Relaxed crystal structures

CuPdAsSe2 (P21/c), relaxed in r2SCAN:
{"group": "P2_1/c", "cell": {"a": 8.204, "b": 4.397, "c": 12.45, "beta": 101.43}, "sites": [["Pd", "2a", 0, 0, 0], ["Pd", "2b", 0.5, 0, 0], ["As", "4e", 0.7467, 0.2936, 0.0032], ["Se", "4e", 0.9121, 0.6438, 0.1372], ["Se", "4e", 0.3914, 0.3492, 0.1327], ["Cu", "4e", 0.1388, 0.293, 0.1904]]}

CuPdAsSe2 (Cmc21), relaxed in r2SCANh:
{"group": "Cmc2_1", "cell": {"a": 3.893, "b": 16.387, "c": 6.095}, "sites": [["Cu", "4a", 0, 0.0507, 0], ["Pd", "4a", 0, 0.32, 0.0142], ["As", "4a", 0, 0.2649, 0.3973], ["Se", "4a", 0, 0.0852, 0.625], ["Se", "4a", 0, 0.3817, 0.6361]]}

CuPdAsSe2 (P21/c), relaxed in r2SCANh:
{"group": "P2_1/c", "cell": {"a": 8.178, "b": 4.368, "c": 12.509, "beta": 101.92}, "sites": [["Pd", "2a", 0, 0, 0], ["Pd", "2b", 0.5, 0, 0], ["As", "4e", 0.7474, 0.2941, 0.0035], ["Se", "4e", 0.9131, 0.6425, 0.136], ["Se", "4e", 0.3925, 0.3503, 0.1315], ["Cu", "4e", 0.1436, 0.2923, 0.1939]]}
